Relaxed structures: Fd-3m C(111) on F-43m HoAuSn(110)

11 cells of C(111) on 2 of HoAuSn(110), with [2-31] along [001]; the film is strained by +5.0% and −1.6% in the plane and −0.1% along its normal. The learned potential PET-MAD placed the film on the substrate, for up to three pairs of terminations. DFT then relaxed up to 6 Å on each side of the interface, with the rest of the substrate held and the rest of the film rigid, and the same atoms of each slab alone.

The interface (Au20C154H11Ho20Sn20), relaxed in r2SCAN+rVV10:
225
Lattice="0 6.6378 0 -9.3873 0 0 0 0 51.2" pbc="T T F"
Sn -7.042 6.595 6.897
Sn -2.348 6.595 6.897
Au -4.695 1.532 7.08
Au -0.001 1.532 7.08
Ho -7.044 3.34 7.104
Ho -2.35 3.34 7.104
Ho -4.693 0.022 9.424
Ho 0 0.022 9.424
Sn -4.694 3.345 9.431
Sn 0 3.345 9.431
Au -7.04 5.004 9.455
Au -2.346 5.004 9.455
Sn -7.04 0 11.817
Sn -2.347 0 11.817
Au -4.694 1.659 11.817
Au 0 1.659 11.817
Ho -7.04 3.319 11.817
Ho -2.347 3.319 11.817
Ho -4.694 0 14.164
Ho 0 0 14.164
Sn -4.694 3.319 14.164
Sn 0 3.319 14.164
Au -7.04 4.978 14.164
Au -2.347 4.978 14.164
Sn -7.04 0 16.511
Sn -2.347 0 16.511
Au -4.694 1.659 16.511
Au 0 1.659 16.511
Ho -7.04 3.319 16.511
Ho -2.347 3.319 16.511
Ho -4.694 0 18.857
Ho 0 0 18.857
Sn -4.694 3.319 18.857
Sn 0 3.319 18.857
Au -7.04 4.978 18.857
Au -2.347 4.978 18.857
Sn -7.04 0 21.204
Sn -2.347 0 21.204
Au -4.694 1.659 21.204
Au 0 1.659 21.204
Ho -7.04 3.319 21.204
Ho -2.347 3.319 21.204
Ho -4.694 0 23.551
Ho 0 0 23.551
Sn -4.694 3.319 23.551
Sn 0 3.319 23.551
Au -7.04 4.978 23.551
Au -2.347 4.978 23.551
Sn -2.347 0.026 25.867
Au -4.685 1.629 25.923
Au -0.006 1.665 25.85
Ho -7.015 3.278 25.91
Ho -2.353 3.373 25.918
Sn -7.044 6.568 25.933
Sn -0.084 3.507 28.138
Au -2.196 5.256 28.149
Au -7.079 4.758 28.261
Ho -9.174 0.326 28.427
Sn -4.401 3.146 28.439
Ho -4.804 6.517 28.388
C -1.179 0.89 30.34
C -8.015 1.499 30.327
C -5.412 2.113 30.338
C -0.317 3.314 30.346
C -2.044 5.119 30.345
C -6.315 6.308 30.334
C -3.71 0.315 30.378
C -2.909 2.716 30.38
C -7.141 3.927 30.374
C -4.586 4.511 30.397
C -8.858 5.709 30.418
C -6.589 1.102 30.749
C -9.148 0.497 30.828
C -1.469 2.306 30.762
C -8.286 2.904 30.795
C -5.732 3.518 30.835
C -3.166 4.123 30.841
C -0.615 4.722 30.821
C -4.879 5.926 30.808
C -2.311 6.54 30.821
C -4.013 1.705 30.856
C -7.443 5.324 30.86
C -9.14 0.515 32.405
C -6.575 1.121 32.371
C -4.016 1.722 32.407
C -1.465 2.329 32.379
C -8.279 2.93 32.383
C -5.731 3.529 32.4
C -3.162 4.136 32.404
C -0.609 4.734 32.393
C -7.433 5.34 32.407
C -4.871 5.946 32.397
C -2.309 6.549 32.389
C -7.717 0.117 32.893
C -5.161 0.72 32.891
C -2.596 1.322 32.899
C -0.04 1.929 32.885
C -6.866 2.526 32.893
C -4.305 3.13 32.906
C -1.745 3.735 32.898
C -8.572 4.337 32.901
C -6.015 4.941 32.904
C -3.448 5.548 32.9
C -0.896 6.147 32.899
C -7.717 0.123 34.441
C -5.157 0.727 34.441
C -2.597 1.33 34.441
C -0.037 1.933 34.441
C -6.864 2.537 34.441
C -4.303 3.14 34.441
C -1.743 3.744 34.441
C -8.57 4.347 34.441
C -6.01 4.951 34.441
C -3.45 5.554 34.441
C -0.89 6.157 34.441
C -3.738 0.323 34.955
C -1.178 0.926 34.955
C -8.005 1.53 34.955
C -5.445 2.133 34.955
C -2.885 2.737 34.955
C -0.325 3.34 34.955
C -7.152 3.944 34.955
C -4.591 4.547 34.955
C -2.031 5.151 34.955
C -8.858 5.754 34.955
C -6.298 6.357 34.955
C -3.735 0.324 36.493
C -1.174 0.928 36.493
C -8.002 1.531 36.493
C -5.441 2.135 36.493
C -2.881 2.738 36.493
C -0.321 3.341 36.493
C -7.148 3.945 36.493
C -4.588 4.548 36.493
C -2.028 5.152 36.493
C -8.855 5.755 36.493
C -6.295 6.359 36.493
C -9.143 0.524 37.007
C -6.583 1.128 37.007
C -4.023 1.731 37.007
C -1.462 2.334 37.007
C -8.29 2.938 37.007
C -5.729 3.541 37.007
C -3.169 4.145 37.007
C -0.609 4.748 37.007
C -7.436 5.352 37.007
C -4.876 5.955 37.007
C -2.316 6.559 37.007
C -9.139 0.525 38.546
C -6.579 1.129 38.546
C -4.019 1.732 38.546
C -1.459 2.336 38.546
C -8.286 2.939 38.546
C -5.726 3.543 38.546
C -3.166 4.146 38.546
C -0.606 4.749 38.546
C -7.433 5.353 38.546
C -4.872 5.956 38.546
C -2.312 6.56 38.546
C -7.721 0.122 39.06
C -5.16 0.725 39.06
C -2.6 1.329 39.06
C -0.04 1.932 39.06
C -6.867 2.536 39.06
C -4.307 3.139 39.06
C -1.747 3.743 39.06
C -8.574 4.346 39.06
C -6.014 4.949 39.06
C -3.454 5.553 39.06
C -0.894 6.156 39.06
C -7.719 0.131 40.594
C -5.158 0.734 40.594
C -2.598 1.338 40.594
C -0.038 1.941 40.594
C -6.865 2.545 40.594
C -4.305 3.148 40.594
C -1.745 3.752 40.594
C -8.572 4.355 40.594
C -6.012 4.958 40.594
C -3.452 5.562 40.594
C -0.892 6.165 40.594
C -3.74 0.334 41.106
C -1.179 0.937 41.106
C -8.007 1.54 41.106
C -5.446 2.144 41.106
C -2.886 2.747 41.106
C -0.326 3.351 41.106
C -7.153 3.954 41.106
C -4.593 4.558 41.106
C -2.033 5.161 41.106
C -8.86 5.764 41.106
C -6.3 6.368 41.106
C -3.736 0.342 42.646
C -1.176 0.945 42.646
C -8.004 1.549 42.646
C -5.443 2.152 42.646
C -2.883 2.755 42.646
C -0.323 3.359 42.646
C -7.15 3.962 42.646
C -4.59 4.566 42.646
C -2.03 5.169 42.646
C -8.857 5.773 42.646
C -6.297 6.376 42.646
C -9.143 0.548 43.129
C -6.583 1.152 43.129
C -4.023 1.755 43.129
C -1.462 2.359 43.129
C -8.29 2.962 43.129
C -5.729 3.566 43.129
C -3.169 4.169 43.129
C -0.609 4.772 43.129
C -7.436 5.376 43.129
C -4.876 5.979 43.129
C -2.316 6.583 43.129
H -9.14 0.556 44.228
H -6.579 1.159 44.228
H -4.019 1.763 44.228
H -1.459 2.366 44.228
H -8.286 2.97 44.228
H -5.726 3.573 44.228
H -3.166 4.176 44.228
H -0.606 4.78 44.228
H -7.433 5.383 44.228
H -4.872 5.987 44.228
H -2.312 6.59 44.228

The strained slab of Fd-3m C(111) alone (C154H11), relaxed in r2SCAN+rVV10:
165
Lattice="0 6.6378 0 -9.3873 0 0 0 0 28" pbc="T T F"
C -3.434 2.322 6.946
C -7.103 0.673 7.004
C -8.493 1.133 6.967
C -2.005 1.891 6.954
C -8.819 2.486 6.953
C -0.862 2.923 6.956
C -3.755 3.678 6.959
C -5.145 4.128 6.996
C -5.423 5.491 7.011
C -6.822 5.948 7.007
C -1.685 0.56 7.147
C -1.181 4.258 7.138
C -0.23 0.201 7.565
C -2.633 4.623 7.551
C -4.475 1.361 7.672
C -6.04 1.633 7.676
C -6.205 3.171 7.669
C -7.767 3.445 7.675
C -7.913 4.988 7.672
C -0.101 5.253 7.691
C -2.748 6.196 7.692
C -4.331 6.456 7.684
C -9.242 0.556 9.167
C -6.508 1.24 9.215
C -4.074 1.737 9.205
C -8.216 3.054 9.218
C -5.782 3.553 9.197
C -3.076 4.241 9.18
C -0.509 4.867 9.245
C -7.488 5.368 9.198
C -4.798 6.06 9.219
C -1.47 2.389 9.325
C -2.371 6.538 9.253
C -7.744 0.177 9.623
C -0.061 1.992 9.64
C -4.31 3.184 9.63
C -6.021 5.002 9.637
C -2.614 1.368 9.673
C -1.713 3.798 9.704
C -5.154 0.78 9.795
C -6.862 2.595 9.794
C -8.554 4.413 9.799
C -3.448 5.591 9.788
C -0.913 6.212 9.764
C -7.718 0.183 11.275
C -5.158 0.786 11.275
C -2.598 1.39 11.275
C -0.038 1.993 11.275
C -6.865 2.596 11.275
C -4.305 3.2 11.275
C -1.744 3.803 11.275
C -8.572 4.407 11.275
C -6.011 5.01 11.275
C -3.451 5.614 11.275
C -0.891 6.217 11.275
C -3.739 0.383 11.789
C -1.179 0.986 11.789
C -8.006 1.589 11.789
C -5.446 2.193 11.789
C -2.886 2.796 11.789
C -0.326 3.4 11.789
C -7.153 4.003 11.789
C -4.593 4.607 11.789
C -2.032 5.21 11.789
C -8.86 5.814 11.789
C -6.299 6.417 11.789
C -3.736 0.384 13.328
C -1.176 0.987 13.328
C -8.003 1.591 13.328
C -5.442 2.194 13.328
C -2.882 2.798 13.328
C -0.322 3.401 13.328
C -7.149 4.005 13.328
C -4.589 4.608 13.328
C -2.029 5.211 13.328
C -8.856 5.815 13.328
C -6.296 6.418 13.328
C -9.144 0.584 13.841
C -6.584 1.187 13.841
C -4.024 1.791 13.841
C -1.464 2.394 13.841
C -8.291 2.998 13.841
C -5.731 3.601 13.841
C -3.17 4.204 13.841
C -0.61 4.808 13.841
C -7.437 5.411 13.841
C -4.877 6.015 13.841
C -2.317 6.618 13.841
C -9.14 0.585 15.38
C -6.58 1.188 15.38
C -4.02 1.792 15.38
C -1.46 2.395 15.38
C -8.287 2.999 15.38
C -5.727 3.602 15.38
C -3.167 4.206 15.38
C -0.607 4.809 15.38
C -7.434 5.412 15.38
C -4.873 6.016 15.38
C -2.313 6.619 15.38
C -7.722 0.181 15.894
C -5.162 0.785 15.894
C -2.601 1.388 15.894
C -0.041 1.992 15.894
C -6.868 2.595 15.894
C -4.308 3.199 15.894
C -1.748 3.802 15.894
C -8.575 4.406 15.894
C -6.015 5.009 15.894
C -3.455 5.612 15.894
C -0.895 6.216 15.894
C -7.72 0.191 17.428
C -5.16 0.794 17.428
C -2.599 1.397 17.428
C -0.039 2.001 17.428
C -6.866 2.604 17.428
C -4.306 3.208 17.428
C -1.746 3.811 17.428
C -8.573 4.415 17.428
C -6.013 5.018 17.428
C -3.453 5.621 17.428
C -0.893 6.225 17.428
C -3.741 0.393 17.94
C -1.181 0.997 17.94
C -8.008 1.6 17.94
C -5.447 2.204 17.94
C -2.887 2.807 17.94
C -0.327 3.41 17.94
C -7.154 4.014 17.94
C -4.594 4.617 17.94
C -2.034 5.221 17.94
C -8.861 5.824 17.94
C -6.301 6.428 17.94
C -3.738 0.401 19.48
C -1.177 1.005 19.48
C -8.005 1.608 19.48
C -5.444 2.212 19.48
C -2.884 2.815 19.48
C -0.324 3.419 19.48
C -7.151 4.022 19.48
C -4.591 4.625 19.48
C -2.031 5.229 19.48
C -8.858 5.832 19.48
C -6.298 6.436 19.48
C -2.317 0.005 19.963
C -9.144 0.608 19.963
C -6.584 1.212 19.963
C -4.024 1.815 19.963
C -1.464 2.418 19.963
C -8.291 3.022 19.963
C -5.731 3.625 19.963
C -3.17 4.229 19.963
C -0.61 4.832 19.963
C -7.437 5.436 19.963
C -4.877 6.039 19.963
H -2.313 0.012 21.062
H -9.141 0.615 21.062
H -6.58 1.219 21.062
H -4.02 1.822 21.062
H -1.46 2.426 21.062
H -8.287 3.029 21.062
H -5.727 3.633 21.062
H -3.167 4.236 21.062
H -0.607 4.839 21.062
H -7.434 5.443 21.062
H -4.874 6.046 21.062
